Relaxed structures from a DFT study of these cases:
- perovskite BaTiO3 with 5 Sn for Ti in 8 formula units; one quasi-random cell, stress-free
- perovskite BaSnO3; stress-free

They can include metastable forms, forms that only their symmetry keeps from distorting, and reference structures, such as a clean host or a free molecule. Many lattices were held, and may come from another functional. Learned potentials proposed many of the starting structures, and made any amorphous part.

A crystal, started in the perovskite structure (Ba8Sn5Ti3O24), relaxed in PBEsol with the lattice free:
{"group": "Amm2", "cell": {"a": 8.103, "b": 11.553, "c": 11.567}, "sites": [["Ba", "4c", 0.2452, 0, 0.9982], ["Ba", "4c", 0.2456, 0, 0.496], ["Ba", "8f", 0.245, 0.2481, 0.2464], ["O", "4c", 0.2414, 0, 0.2526], ["O", "4c", 0.2489, 0, 0.7485], ["O", "4d", 0, 0.1202, 0.1302], ["O", "4d", 0, 0.1277, 0.8783], ["O", "4d", 0, 0.1287, 0.3792], ["O", "4d", 0, 0.1297, 0.6213], ["O", "4e", 0.5, 0.1244, 0.124], ["O", "4e", 0.5, 0.125, 0.8735], ["O", "4e", 0.5, 0.1252, 0.3737], ["O", "4e", 0.5, 0.1255, 0.6229], ["O", "8f", 0.2415, 0.2483, 0], ["Sn", "2a", 0, 0, 0.7483], ["Sn", "2b", 0.5, 0, 0.2491], ["Sn", "2b", 0.5, 0, 0.7479], ["Sn", "4e", 0.5, 0.2494, 0.9983], ["Ti", "2a", 0, 0, 0.2349], ["Ti", "4d", 0, 0.2427, 0.4906]]}

A crystal, started in the perovskite structure (Ba8Sn5Ti3O24), relaxed in r2SCAN+rVV10 with the lattice free:
{"group": "Amm2", "cell": {"a": 8.114, "b": 11.564, "c": 11.577}, "sites": [["Ba", "4c", 0.2457, 0, 0.9983], ["Ba", "4c", 0.2461, 0, 0.4964], ["Ba", "8f", 0.2455, 0.2484, 0.2467], ["O", "4c", 0.2421, 0, 0.2522], ["O", "4c", 0.249, 0, 0.7484], ["O", "4d", 0, 0.12, 0.1302], ["O", "4d", 0, 0.1275, 0.8779], ["O", "4d", 0, 0.129, 0.3793], ["O", "4d", 0, 0.1293, 0.6215], ["O", "4e", 0.5, 0.1244, 0.1239], ["O", "4e", 0.5, 0.125, 0.8734], ["O", "4e", 0.5, 0.1252, 0.3737], ["O", "4e", 0.5, 0.1254, 0.6229], ["O", "8f", 0.2422, 0.2485, 0.9998], ["Sn", "2a", 0, 0, 0.7483], ["Sn", "2b", 0.5, 0, 0.2491], ["Sn", "2b", 0.5, 0, 0.748], ["Sn", "4e", 0.5, 0.2495, 0.9983], ["Ti", "2a", 0, 0, 0.235], ["Ti", "4d", 0, 0.2427, 0.4907]]}

A crystal, started in the perovskite structure (Ba8Sn5Ti3O24), relaxed in LDA with the lattice free:
{"group": "Amm2", "cell": {"a": 8.037, "b": 11.441, "c": 11.451}, "sites": [["Ba", "4c", 0.245, 0, 0.9986], ["Ba", "4c", 0.2452, 0, 0.496], ["Ba", "8f", 0.2448, 0.2481, 0.2467], ["O", "4c", 0.2414, 0, 0.252], ["O", "4c", 0.2488, 0, 0.7485], ["O", "4d", 0, 0.1209, 0.1293], ["O", "4d", 0, 0.1278, 0.8783], ["O", "4d", 0, 0.128, 0.3782], ["O", "4d", 0, 0.1296, 0.6211], ["O", "4e", 0.5, 0.1244, 0.124], ["O", "4e", 0.5, 0.125, 0.8735], ["O", "4e", 0.5, 0.1252, 0.3737], ["O", "4e", 0.5, 0.1255, 0.623], ["O", "8f", 0.2415, 0.2485, 0.9998], ["Sn", "2a", 0, 0, 0.7484], ["Sn", "2b", 0.5, 0, 0.2491], ["Sn", "2b", 0.5, 0, 0.748], ["Sn", "4e", 0.5, 0.2495, 0.9983], ["Ti", "2a", 0, 0, 0.2365], ["Ti", "4d", 0, 0.2434, 0.4915]]}
